Relaxed structures from a DFT study of interstitial H in amorphous In-Ga oxide (In:Ga = 1:2)

They can include metastable forms and reference structures, such as a clean host or a free molecule. Learned potentials proposed many of the starting structures, and made any amorphous part.

A periodic cell (Ga48HIn24O108, charge -1), relaxed in r2SCAN:
181
Lattice="13.1035 0 0 0 13.1035 0 0 0 13.1035" pbc="T T T"
O 3.051 10.06 0.062
O 5.354 1.269 0.197
In 9.347 10.264 0.171
Ga 4.526 6.154 0.279
O 0.711 8.256 0.465
O 6.455 6.544 0.833
O 8.612 8.394 0.817
O 0.522 11.2 0.853
O 5.989 9.512 1.025
O 10.789 0.726 1.141
Ga 3.35 1.363 1.058
O 6.025 3.569 1.147
O 8.601 2.852 1.248
O 3.67 7.825 1.216
In 7.783 4.884 1.309
O 9.737 5.936 1.331
Ga 11.699 5.326 1.467
Ga 4.207 9.614 1.48
O 11.05 9.901 1.548
In 6.898 1.652 1.574
Ga 0.428 3.116 1.6
O 11.597 3.416 1.705
Ga 6.941 8.096 1.708
O 9.074 11.655 1.665
Ga 10.183 2.31 2.002
O 4.252 5.393 1.984
O 1.706 1.919 2.084
O 0.432 4.834 2.282
O 12.002 6.979 2.319
Ga 0.54 7.864 2.29
In 10.123 7.914 2.256
In 11.036 11.959 2.33
O 4.134 0.945 2.635
O 6.86 12.943 2.56
Ga 5.255 3.954 2.822
In 1.303 11.133 2.826
O 3.286 10.225 2.919
Ga 3.619 6.822 2.986
O 1.793 6.908 3.249
Ga 8.133 11.854 3.221
O 7.759 7.769 3.306
O 0.261 9.378 3.309
O 6.922 4.939 3.416
O 12.694 12.426 3.36
O 4.931 8.176 3.481
Ga 2.77 1.616 3.736
O 6.472 2.409 3.674
O 9.642 2.264 3.769
O 3.75 3.331 3.757
O 2.103 12.715 3.917
Ga 0.622 5.51 4.03
In 5.599 0.453 4.116
O 10.144 8.681 4.199
O 7.53 10.421 4.21
O 9.755 12.293 4.172
In 6.271 6.696 4.488
Ga 4.31 9.646 4.498
O 4.317 5.995 4.629
In 8.037 3.472 4.737
Ga 0.38 0.128 4.84
Ga 8.393 8.85 4.838
O 4.937 11.468 4.765
O 1.305 1.822 4.877
O 12.463 4.114 4.902
In 12.09 8.948 4.911
O 12.802 6.844 5.027
Ga 3.647 4.415 5.242
O 9.751 5.157 5.168
In 10.144 1.031 5.345
O 1.822 4.723 5.323
O 3.979 0.982 5.374
O 7.152 12.873 5.433
O 2.851 9.86 5.674
O 11.645 10.866 5.728
In 3.056 12.069 5.706
Ga 0.737 3.27 5.788
Ga 6.511 11.062 5.762
Ga 9.917 11.313 5.828
O 12.124 0.939 5.938
O 7.68 7.431 5.9
O 5.708 9.266 5.895
Ga 11.336 4.875 6.128
O 0.997 12.165 6.235
O 8.671 2.151 6.396
O 7.316 4.756 6.401
Ga 8.714 5.98 6.435
O 8.839 9.961 6.421
O 4.685 3.693 6.547
Ga 0.342 7.11 6.768
Ga 4.549 1.879 6.873
O 12.852 8.828 6.863
O 9.511 12.729 6.921
Ga 7.679 0.418 7.136
O 2.132 7.404 7.178
O 5.133 6.498 7.299
Ga 5.81 8.281 7.443
Ga 2.635 9.213 7.351
In 12.933 10.928 7.418
O 10.684 3.867 7.547
O 12.56 5.673 7.463
O 0.475 2.853 7.552
O 6.793 11.386 7.633
O 6.02 1.169 7.697
Ga 12.704 1.253 7.712
O 3.619 12.088 7.671
Ga 6.183 4.976 7.842
O 9.713 6.303 7.9
Ga 3.387 6.307 7.958
O 3.191 1.727 8.141
Ga 9.54 2.511 8.148
O 2.57 4.692 8.122
Ga 8.33 10.194 8.245
O 4.197 8.891 8.316
O 11.087 1.429 8.531
O 7.205 8.733 8.527
O 1.513 10.122 8.511
O 0.67 0.014 8.7
O 8.387 1.151 8.823
Ga 2.636 0.122 8.865
In 0.578 4.524 8.892
In 5.124 11.47 9.009
O 5.656 3.756 9.071
Ga 10.477 4.953 9.13
O 9.822 9.138 9.108
O 11.706 11.341 9.076
O 7.106 5.994 9.193
In 3.654 3.318 9.389
In 8.707 7.411 9.388
O 8.795 11.472 9.515
In 10.269 12.94 9.493
O 9.15 3.693 9.637
In 6.514 1.855 9.713
O 3.681 6.591 9.762
O 12.017 4.13 10.091
O 0.728 6.336 10.156
Ga 4.155 8.408 10.24
Ga 11.023 9.995 10.157
O 3.533 12.327 10.194
Ga 1.161 9.798 10.257
O 6.306 12.848 10.335
O 5.25 9.92 10.426
O 10.304 6.3 10.476
Ga 0.359 13.093 10.593
O 1.63 1.293 10.696
O 2.113 4.038 10.669
O 12.624 9.027 10.738
O 4.608 2.034 10.83
Ga 2.362 5.907 10.897
O 2.428 8.697 10.992
Ga 7.869 12.157 10.966
O 11.791 0.365 11.137
In 6.527 5.97 11.162
O 0.988 11.406 11.228
In 12.172 6.884 11.27
O 7.947 7.684 11.413
O 9.16 0.258 11.45
Ga 8.771 3.479 11.459
O 7.125 2.716 11.564
O 5.125 7.599 11.738
In 4.668 12.963 11.842
Ga 1.924 2.61 11.896
Ga 11.988 3.702 11.891
O 10.833 10.704 11.869
In 6.409 9.248 12.002
O 10.393 2.765 12.121
O 5.047 4.856 12.055
O 7.756 10.764 12.104
O 8.344 5.159 12.255
Ga 10.578 0.89 12.413
Ga 5.23 2.997 12.423
Ga 9.321 6.884 12.52
O 2.716 6.365 12.588
O 10.887 7.909 12.605
O 12.066 5.33 12.741
H 5.251 11.548 12.717
O 0.311 2.879 12.799
Ga 1.962 11.523 12.844
Ga 2.447 8.221 12.876
In 12.35 9.698 12.998
O 2.791 -0.001 13.051
O 3.285 2.873 13.08

A periodic cell (Ga48HIn24O108, charge -1), relaxed in HSE06:
181
Lattice="13.1035 0 0 0 13.1035 0 0 0 13.1035" pbc="T T T"
O 3.25 10.019 0.086
In 9.256 10.192 0.077
O 5.394 1.312 0.179
Ga 4.493 6.058 0.39
O 0.778 8.278 0.418
O 6.46 6.534 0.751
O 0.633 11.149 0.824
O 8.66 8.401 0.877
O 10.741 0.67 1.136
Ga 3.371 1.372 1.061
O 8.622 2.822 1.241
O 6.082 3.607 1.161
O 5.921 9.554 1.193
O 3.625 7.73 1.262
In 7.88 4.902 1.361
O 11.079 9.934 1.472
In 6.925 1.665 1.565
Ga 0.43 3.073 1.607
Ga 11.667 5.241 1.552
Ga 6.985 8.108 1.579
O 9.032 11.572 1.599
O 11.627 3.303 1.712
O 9.803 5.775 1.693
Ga 4.172 9.438 1.738
Ga 10.18 2.262 2.018
O 1.727 1.893 2.062
O 4.287 5.361 2.083
In 10.228 7.87 2.124
Ga 0.572 7.861 2.244
O 0.399 4.771 2.318
O 12.078 6.954 2.289
In 10.976 11.919 2.3
O 6.854 12.961 2.534
O 4.122 0.912 2.635
In 1.224 11.127 2.841
Ga 5.314 3.899 2.869
O 3.162 10.227 2.994
Ga 3.56 6.758 3.073
Ga 8.098 11.815 3.137
O 1.749 6.869 3.259
O 7.558 7.791 3.284
O 0.229 9.344 3.294
O 12.631 12.417 3.343
O 6.934 4.922 3.466
O 4.746 8.206 3.52
Ga 2.76 1.595 3.733
O 6.479 2.402 3.669
O 3.758 3.302 3.744
O 9.621 2.253 3.777
O 2.036 12.705 3.921
Ga 0.58 5.488 4.04
In 5.587 0.443 4.092
O 10.105 8.631 4.087
O 9.711 12.28 4.109
O 7.517 10.431 4.188
In 6.227 6.697 4.471
Ga 4.228 9.659 4.578
O 4.301 5.983 4.689
Ga 8.363 8.816 4.74
Ga 0.326 0.129 4.828
In 8.041 3.478 4.781
O 4.895 11.46 4.772
O 1.276 1.811 4.85
O 12.448 4.094 4.926
In 12.029 8.887 4.86
O 12.754 6.804 5.043
Ga 3.629 4.369 5.24
O 9.75 5.117 5.213
In 10.108 1.007 5.327
O 1.808 4.694 5.305
O 3.961 0.947 5.354
O 7.107 12.891 5.416
O 2.781 9.888 5.724
O 11.593 10.81 5.671
Ga 6.502 11.064 5.717
In 2.995 12.079 5.685
Ga 0.729 3.248 5.783
O 7.686 7.406 5.843
Ga 9.871 11.289 5.754
O 12.086 0.96 5.934
O 5.681 9.271 5.881
Ga 11.334 4.842 6.154
O 0.928 12.195 6.258
O 8.666 2.144 6.398
Ga 8.713 5.981 6.433
O 8.814 9.935 6.361
O 4.631 3.612 6.518
O 7.345 4.741 6.506
Ga 0.314 7.095 6.763
O 12.813 8.807 6.81
Ga 4.542 1.828 6.861
O 9.48 12.706 6.853
Ga 7.661 0.386 7.128
O 2.094 7.391 7.189
O 5.184 6.485 7.317
Ga 5.797 8.288 7.415
Ga 2.577 9.2 7.373
In 12.878 10.875 7.354
O 12.544 5.67 7.497
O 0.471 2.853 7.553
O 10.707 3.839 7.579
O 6.815 11.407 7.581
O 3.549 12.099 7.639
O 5.954 1.04 7.743
Ga 12.681 1.259 7.713
O 9.669 6.261 7.944
Ga 6.291 5.069 7.985
Ga 3.43 6.382 7.978
O 3.17 1.746 8.123
O 2.592 4.766 8.146
Ga 9.545 2.496 8.158
Ga 8.332 10.19 8.192
O 4.143 8.76 8.258
O 11.065 1.378 8.543
O 7.202 8.736 8.466
O 1.448 10.107 8.506
O 0.655 0.073 8.754
Ga 2.577 0.148 8.799
O 8.366 1.162 8.797
In 0.611 4.535 8.891
In 5.163 11.706 8.91
O 5.69 3.694 8.971
O 9.824 9.126 9.029
O 11.714 11.289 9.048
Ga 10.526 4.942 9.143
In 3.693 3.349 9.304
In 8.668 7.433 9.345
O 7.062 6.035 9.391
O 8.784 11.479 9.466
In 10.318 12.881 9.528
In 6.57 1.904 9.7
O 9.192 3.699 9.663
O 3.767 6.621 9.788
O 12.074 4.111 10.103
Ga 11.032 9.925 10.105
O 3.557 12.47 10.128
O 0.803 6.316 10.204
Ga 4.198 8.487 10.187
O 5.144 10.106 10.229
Ga 1.167 9.811 10.263
O 6.321 12.916 10.374
O 10.473 6.328 10.471
O 2.198 4.041 10.646
Ga 0.417 0.006 10.659
O 1.661 1.307 10.788
O 4.653 2.148 10.823
O 12.645 9.018 10.761
Ga 2.468 5.893 10.877
Ga 7.874 12.133 10.938
O 2.463 8.74 10.981
O 11.824 0.277 11.183
O 1.082 11.409 11.249
O 9.198 0.201 11.418
In 6.545 6.335 11.407
In 12.339 6.862 11.386
O 8.173 7.671 11.372
Ga 8.801 3.495 11.481
O 7.157 2.74 11.569
In 4.595 0.147 11.709
O 5.155 7.96 11.748
O 10.776 10.587 11.817
Ga 1.967 2.679 11.907
Ga 12 3.68 11.901
O 10.421 2.716 12.097
O 5.119 4.957 12.074
O 7.64 10.747 12.061
Ga 9.547 6.749 12.173
In 5.704 10.013 12.218
O 8.523 5.148 12.348
Ga 10.582 0.859 12.411
Ga 5.32 3.086 12.43
O 2.78 6.357 12.573
O 10.973 7.798 12.716
H 5.179 11.729 12.657
O 0.356 2.926 12.801
O 11.985 5.281 12.79
Ga 2.537 8.218 12.844
Ga 2.097 11.461 12.862
In 12.376 9.731 12.971
O 3.339 2.886 13.088
O 2.893 13.064 13.062

A periodic cell (Ga48HIn24O108, charge -1), relaxed in r2SCAN:
181
Lattice="13.1035 0 0 0 13.1035 0 0 0 13.1035" pbc="T T T"
O 5.167 1.101 0.023
O 3.33 2.876 0.042
O 3.102 9.965 0.032
O 2.938 12.859 0.067
In 9.322 10.341 0.164
Ga 4.547 6.114 0.313
In 7.087 0.209 0.524
O 0.715 8.226 0.456
O 6.438 6.651 0.839
O 8.578 8.513 0.846
O 0.514 11.147 0.868
Ga 3.384 1.289 1.033
O 5.941 9.571 1.008
O 10.767 0.72 1.135
O 6.163 3.416 1.174
O 3.662 7.735 1.211
O 8.698 3.05 1.264
In 7.72 5.014 1.311
O 9.723 6.006 1.258
H 7.83 2.637 1.451
Ga 11.684 5.342 1.475
Ga 4.176 9.52 1.515
O 11.033 9.944 1.548
Ga 0.412 3.113 1.618
O 11.58 3.423 1.7
Ga 6.934 8.197 1.745
O 9.028 11.658 1.741
O 1.664 1.871 2.044
Ga 10.203 2.281 2.034
O 4.354 5.322 2.012
In 10.116 7.97 2.212
O 0.411 4.832 2.295
O 11.988 6.99 2.322
Ga 0.552 7.836 2.29
In 11.007 11.97 2.367
O 4.095 0.92 2.638
O 6.857 12.934 2.578
Ga 5.354 3.772 2.822
In 1.257 11.108 2.838
O 3.216 10.159 2.911
Ga 3.648 6.742 2.985
O 1.817 6.875 3.233
O 7.758 7.801 3.326
O 0.241 9.347 3.306
Ga 8.115 11.896 3.344
O 7.019 4.966 3.385
O 4.941 8.163 3.435
O 12.668 12.426 3.401
Ga 2.733 1.63 3.696
O 3.704 3.322 3.701
O 9.647 2.252 3.781
O 2.047 12.696 3.904
In 5.651 0.61 4.03
O 6.351 2.581 4.029
Ga 0.63 5.506 4.038
O 10.147 8.679 4.19
O 9.767 12.304 4.228
O 7.559 10.418 4.29
In 6.3 6.67 4.461
Ga 4.296 9.606 4.476
O 4.331 6.003 4.657
O 4.943 11.427 4.655
In 8.067 3.512 4.768
Ga 0.385 0.119 4.886
O 1.288 1.823 4.868
O 12.459 4.112 4.931
Ga 8.417 8.85 4.875
In 12.078 8.93 4.908
O 12.843 6.859 5.026
Ga 3.657 4.391 5.189
O 9.764 5.186 5.211
O 3.979 0.95 5.325
O 1.83 4.718 5.312
In 10.163 1.036 5.372
O 7.149 12.888 5.39
O 2.821 9.841 5.637
In 3.109 12.044 5.575
O 11.693 10.895 5.696
Ga 6.447 11.087 5.732
Ga 0.749 3.273 5.799
O 7.668 7.445 5.927
O 5.668 9.268 5.895
Ga 9.951 11.302 5.869
O 12.131 0.916 5.993
Ga 11.346 4.882 6.16
O 8.706 2.158 6.411
O 7.323 4.788 6.419
O 1.077 12.254 6.356
Ga 8.723 6.009 6.473
O 8.938 9.914 6.478
O 4.576 3.688 6.588
Ga 4.551 1.86 6.8
Ga 0.372 7.14 6.766
O 12.8 8.826 6.88
O 9.511 12.714 6.963
Ga 7.665 0.424 7.11
O 2.147 7.478 7.2
O 5.131 6.525 7.295
Ga 5.83 8.29 7.43
Ga 2.699 9.291 7.358
In 12.937 10.91 7.396
O 12.563 5.712 7.455
O 3.711 11.925 7.531
O 0.48 2.868 7.571
O 10.681 3.89 7.587
O 6.788 11.401 7.586
O 6.016 1.191 7.659
Ga 12.694 1.278 7.763
Ga 6.199 5.029 7.848
Ga 3.383 6.332 7.926
O 9.717 6.328 7.95
O 3.205 1.623 8.097
O 2.509 4.747 8.094
Ga 9.531 2.519 8.168
Ga 8.316 10.229 8.253
O 4.244 8.963 8.351
O 1.525 10.167 8.506
Ga 2.59 13.032 8.537
O 11.071 1.442 8.565
O 7.182 8.774 8.557
O 0.704 0.13 8.811
O 8.347 1.164 8.811
In 0.531 4.561 8.888
O 11.684 11.345 9.036
In 5.162 11.407 9.019
O 5.646 3.81 9.05
In 3.615 3.336 9.232
Ga 10.435 4.965 9.173
O 7.121 6.037 9.185
O 9.804 9.188 9.157
In 8.702 7.461 9.404
In 10.228 12.899 9.418
O 8.658 11.508 9.546
In 6.491 1.898 9.668
O 9.118 3.697 9.659
O 3.699 6.603 9.729
O 3.394 12.208 10
O 11.988 4.164 10.108
O 0.723 6.355 10.149
Ga 11.044 10.018 10.172
Ga 4.171 8.428 10.258
Ga 1.18 9.807 10.252
O 6.135 12.886 10.375
O 10.284 6.319 10.546
O 2.103 4.045 10.61
O 5.214 9.973 10.551
Ga 0.515 0.051 10.71
O 12.633 9.046 10.726
O 4.59 2.23 10.76
Ga 2.377 5.921 10.844
O 2.417 8.66 10.969
Ga 7.781 12.281 11.013
O 1.9 1.2 11.053
In 6.521 5.944 11.138
O 11.946 0.456 11.187
O 9.289 0.238 11.324
In 12.198 6.916 11.285
O 1.018 11.386 11.258
In 4.114 0.318 11.449
O 7.979 7.662 11.433
Ga 8.753 3.45 11.486
O 7.122 2.648 11.565
O 5.147 7.573 11.696
Ga 11.959 3.73 11.906
O 10.838 10.735 11.877
Ga 1.953 2.778 11.966
In 6.478 9.167 12.005
O 10.386 2.767 12.137
O 5.118 4.832 12.13
O 7.666 10.83 12.145
O 8.313 5.134 12.239
Ga 10.642 0.887 12.38
Ga 9.396 6.809 12.45
Ga 5.346 2.979 12.553
O 2.734 6.309 12.554
O 10.899 7.946 12.611
O 12.026 5.362 12.746
O 0.314 2.971 12.805
Ga 2.449 8.153 12.859
Ga 1.968 11.391 12.882
In 12.329 9.682 13.012

A periodic cell (Ga48HIn24O108, charge -1), relaxed in HSE06:
181
Lattice="13.1035 0 0 0 13.1035 0 0 0 13.1035" pbc="T T T"
O 5.183 1.114 0.037
O 3.131 9.96 0.035
O 3.354 2.875 0.056
O 2.948 12.873 0.057
In 9.336 10.339 0.161
Ga 4.533 6.102 0.323
In 7.1 0.215 0.509
O 0.731 8.24 0.462
O 6.449 6.644 0.823
O 8.625 8.498 0.835
O 0.553 11.128 0.871
Ga 3.401 1.288 1.041
O 5.945 9.557 0.981
O 10.678 0.696 1.127
O 6.182 3.435 1.181
O 3.662 7.721 1.198
O 8.696 3.079 1.286
In 7.735 5.031 1.33
O 9.726 6.017 1.286
H 7.821 2.677 1.445
Ga 11.681 5.328 1.464
Ga 4.187 9.492 1.529
O 11.057 9.959 1.539
Ga 0.425 3.119 1.612
O 11.59 3.401 1.688
Ga 6.965 8.198 1.69
O 9.025 11.581 1.781
Ga 10.197 2.28 2.018
O 4.36 5.326 2.019
O 1.674 1.881 2.053
In 10.161 7.984 2.195
O 0.389 4.825 2.308
O 12 6.984 2.3
Ga 0.555 7.833 2.289
In 10.987 11.98 2.365
O 6.876 12.97 2.579
O 4.077 0.882 2.651
Ga 5.376 3.79 2.825
In 1.245 11.096 2.844
O 3.202 10.156 2.899
Ga 3.635 6.736 2.985
O 1.81 6.861 3.224
O 7.71 7.853 3.307
O 0.238 9.336 3.316
Ga 8.099 11.899 3.346
O 7.02 4.996 3.398
O 4.885 8.17 3.413
O 12.642 12.418 3.407
Ga 2.729 1.624 3.698
O 3.732 3.305 3.688
O 9.661 2.272 3.776
O 2.02 12.664 3.929
In 5.651 0.638 4.019
O 6.378 2.595 4.026
Ga 0.623 5.495 4.041
O 10.144 8.669 4.169
O 9.745 12.33 4.239
O 7.57 10.444 4.328
In 6.279 6.726 4.433
Ga 4.255 9.598 4.476
O 4.341 6 4.648
O 4.913 11.401 4.671
In 8.079 3.544 4.763
Ga 0.374 0.103 4.895
O 1.289 1.803 4.877
O 12.467 4.1 4.948
Ga 8.415 8.848 4.862
In 12.063 8.929 4.901
O 12.835 6.851 5.016
Ga 3.662 4.385 5.167
O 9.769 5.156 5.228
O 3.983 0.935 5.322
In 10.191 1.055 5.34
O 1.833 4.693 5.286
O 7.098 12.894 5.411
In 3.093 12.043 5.595
O 2.8 9.847 5.651
O 11.649 10.875 5.709
Ga 6.407 11.067 5.732
Ga 0.757 3.258 5.803
O 5.651 9.185 5.838
O 7.698 7.413 5.87
Ga 9.912 11.303 5.861
O 12.123 0.915 6.012
Ga 11.353 4.865 6.169
O 8.736 2.169 6.389
O 1.039 12.239 6.369
O 7.357 4.76 6.476
Ga 8.729 6.002 6.474
O 8.934 9.901 6.483
O 4.536 3.666 6.565
Ga 0.363 7.132 6.75
Ga 4.529 1.856 6.8
O 12.801 8.821 6.851
O 9.479 12.732 6.945
Ga 7.662 0.584 7.023
O 2.135 7.455 7.186
O 5.137 6.504 7.329
Ga 5.779 8.294 7.422
Ga 2.658 9.271 7.358
In 12.91 10.891 7.391
O 12.567 5.709 7.453
O 3.675 11.946 7.549
O 0.47 2.865 7.574
O 10.702 3.887 7.603
O 6.678 11.233 7.57
O 6.001 1.19 7.657
Ga 12.692 1.275 7.791
Ga 6.239 5.049 7.899
Ga 3.38 6.326 7.931
O 9.716 6.322 7.954
O 3.207 1.632 8.113
O 2.5 4.748 8.111
Ga 9.566 2.538 8.198
Ga 8.241 10.169 8.238
O 4.202 8.929 8.333
O 7.176 8.674 8.525
O 1.486 10.143 8.506
O 11.069 1.411 8.601
Ga 2.586 13.054 8.569
O 0.708 0.148 8.849
O 8.331 1.212 8.767
In 0.531 4.563 8.889
O 5.634 3.775 9.004
O 11.632 11.346 9.008
In 5.16 11.457 9.023
In 3.617 3.338 9.234
Ga 10.454 4.977 9.183
O 9.76 9.199 9.205
In 10.077 12.831 9.183
O 7.149 5.988 9.263
In 8.71 7.439 9.421
O 8.527 11.499 9.481
In 6.486 1.905 9.674
O 9.148 3.708 9.672
O 3.675 6.613 9.729
O 3.422 12.24 10.015
O 12.003 4.16 10.112
O 0.71 6.345 10.171
Ga 4.16 8.431 10.242
Ga 11.038 10.022 10.179
Ga 1.174 9.816 10.262
O 6.151 12.91 10.387
O 10.3 6.331 10.539
O 5.218 9.972 10.497
O 2.128 4.053 10.611
O 12.629 9.056 10.727
Ga 0.57 0.084 10.756
O 4.614 2.256 10.772
Ga 2.371 5.921 10.843
O 1.978 1.23 11.04
O 2.418 8.677 10.972
Ga 7.802 12.29 11.031
O 9.404 0.15 11.205
In 6.543 5.983 11.206
In 12.194 6.9 11.3
O 1.049 11.399 11.264
O 7.987 7.676 11.449
In 4.123 0.357 11.458
O 12.173 0.674 11.453
Ga 8.762 3.48 11.491
O 7.139 2.668 11.554
O 5.155 7.599 11.672
Ga 11.966 3.686 11.905
O 10.857 10.721 11.891
Ga 1.985 2.795 11.971
In 6.462 9.196 11.965
O 10.369 2.761 12.143
O 5.134 4.845 12.144
O 7.713 10.789 12.103
Ga 10.642 0.873 12.346
O 8.335 5.155 12.262
O 2.74 6.318 12.544
Ga 9.4 6.836 12.479
Ga 5.362 2.991 12.561
O 10.925 7.934 12.623
O 11.984 5.336 12.735
O 0.369 3.047 12.814
Ga 2.459 8.161 12.854
Ga 2.002 11.387 12.889
In 12.348 9.688 13.014

A periodic cell (Ga48HIn24O108, charge -1), relaxed in r2SCAN:
181
Lattice="13.1035 0 0 0 13.1035 0 0 0 13.1035" pbc="T T T"
O 5.529 1.181 0.033
O 3.181 9.983 0.022
O 3.107 12.865 0.001
In 9.289 10.364 0.211
Ga 4.476 6.124 0.284
O 0.701 8.286 0.408
O 0.624 11.204 0.807
O 6.569 6.4 0.906
O 10.92 0.642 1.007
Ga 3.239 1.276 1.049
O 8.594 8.585 1.039
O 5.971 9.39 1.082
O 6.111 3.501 1.224
O 3.604 7.744 1.206
O 8.668 2.576 1.268
O 9.806 5.961 1.272
In 7.979 4.715 1.533
Ga 11.715 5.276 1.473
O 11.089 10.026 1.502
In 6.902 1.514 1.594
Ga 0.37 3.04 1.561
O 11.565 3.353 1.631
Ga 4.202 9.481 1.56
O 9.036 11.753 1.708
Ga 6.989 7.992 1.795
O 1.631 1.798 2.001
O 4.143 5.359 1.957
Ga 10.265 2.123 2.074
In 10.287 8.008 2.095
Ga 0.527 7.888 2.238
O 0.41 4.744 2.27
O 12.049 6.925 2.344
In 10.99 12.017 2.346
O 6.741 12.781 2.531
O 4.107 0.948 2.587
Ga 5.114 3.936 2.762
In 1.248 11.121 2.813
O 3.204 10.216 2.896
Ga 3.533 6.78 2.997
O 1.718 6.878 3.181
O 0.202 9.363 3.293
Ga 8.086 11.817 3.287
O 4.782 8.197 3.426
O 12.674 12.403 3.355
O 8.939 4.174 3.474
O 7.59 7.625 3.469
Ga 2.73 1.582 3.716
O 6.423 2.232 3.679
O 3.609 3.324 3.684
O 6.321 4.931 3.816
H 9.432 4.893 3.946
O 2.062 12.695 3.912
Ga 0.591 5.498 3.986
In 5.525 0.319 4.086
O 10.115 8.731 4.065
O 7.473 10.328 4.191
O 9.695 12.342 4.211
Ga 4.183 9.621 4.491
In 10.311 1.42 4.678
In 6.023 6.841 4.701
Ga 0.313 0.131 4.831
O 1.217 1.823 4.782
O 4.012 6.157 4.771
Ga 8.404 8.781 4.816
O 4.884 11.393 4.785
In 7.477 3.515 4.93
O 12.364 4.119 4.876
In 12.01 8.904 4.903
O 12.855 6.833 5.053
Ga 3.578 4.423 5.182
O 3.918 0.931 5.33
O 1.743 4.686 5.295
O 10.057 5.861 5.258
O 7.139 12.757 5.384
Ga 0.644 3.25 5.726
O 2.756 9.865 5.685
O 11.622 10.858 5.7
Ga 6.482 10.961 5.737
In 2.994 12.056 5.687
O 5.601 9.1 5.833
O 12.024 0.953 5.878
Ga 9.917 11.423 5.851
O 8.809 2.107 6.095
Ga 11.466 5.123 6.133
O 7.634 7.469 6.051
O 4.729 3.625 6.334
O 0.951 12.273 6.3
O 8.864 9.966 6.378
Ga 8.822 6.12 6.536
O 7.577 4.727 6.692
Ga 0.479 7.169 6.742
Ga 4.58 1.858 6.78
O 12.853 8.828 6.829
Ga 7.827 0.544 6.91
O 9.422 12.607 7.13
O 2.24 7.47 7.224
O 5.266 6.503 7.343
Ga 2.729 9.287 7.405
In 12.908 10.891 7.372
O 6.116 1.184 7.521
O 0.489 2.84 7.508
O 10.687 4.021 7.465
O 12.676 5.762 7.484
Ga 5.913 8.318 7.469
Ga 12.693 1.233 7.645
O 6.661 11.118 7.602
O 3.614 11.963 7.634
Ga 3.486 6.309 7.914
Ga 9.647 2.594 8.012
O 3.282 1.652 8.118
O 2.616 4.717 8.051
Ga 6.402 5.116 8.068
O 9.715 6.383 8.101
Ga 8.34 10.197 8.202
O 4.298 8.996 8.384
O 11.114 1.486 8.507
O 1.505 10.138 8.503
O 7.237 8.725 8.642
Ga 2.64 0.026 8.744
O 0.718 0.102 8.741
O 8.416 1.31 8.657
In 0.599 4.53 8.845
O 5.665 3.724 8.917
In 5.118 11.303 9.019
O 11.693 11.37 9.018
O 9.843 9.162 9.113
Ga 10.489 5 9.167
In 3.674 3.334 9.274
In 10.162 12.945 9.288
O 7.15 6.023 9.486
O 8.704 11.444 9.55
In 6.57 1.877 9.567
O 9.2 3.715 9.593
In 8.723 7.479 9.565
O 3.737 6.603 9.733
O 12.036 4.17 10.054
O 0.743 6.345 10.149
Ga 11.013 10.066 10.14
O 3.512 12.238 10.132
Ga 1.173 9.789 10.242
Ga 4.219 8.382 10.312
O 6.237 12.854 10.325
Ga 0.399 0.009 10.616
O 2.143 4.031 10.591
O 5.254 9.916 10.616
O 4.646 2.139 10.737
O 10.346 6.317 10.657
O 12.616 9.07 10.745
Ga 2.391 5.918 10.829
O 1.779 1.167 10.919
O 11.803 0.331 11.043
O 2.44 8.671 10.962
Ga 7.825 12.185 10.985
O 1.025 11.384 11.229
O 9.135 0.317 11.328
O 7.127 2.755 11.434
Ga 8.815 3.417 11.397
In 12.273 6.953 11.36
In 6.661 5.938 11.49
In 4.502 0.209 11.569
O 8.066 7.665 11.627
O 5.159 7.536 11.83
Ga 1.95 2.684 11.882
Ga 11.985 3.719 11.853
O 10.763 10.719 11.857
O 10.432 2.732 12.051
O 5.051 4.807 12.114
In 6.488 9.169 12.115
O 7.613 10.889 12.232
Ga 10.597 0.85 12.311
O 8.445 5.016 12.343
Ga 5.362 2.976 12.427
O 2.694 6.333 12.537
Ga 9.538 6.668 12.494
O 0.335 2.934 12.748
O 12.062 5.331 12.738
O 10.953 7.924 12.758
Ga 2.45 8.197 12.847
Ga 2.073 11.42 12.801
In 12.36 9.807 12.954
O 3.358 2.747 13.051
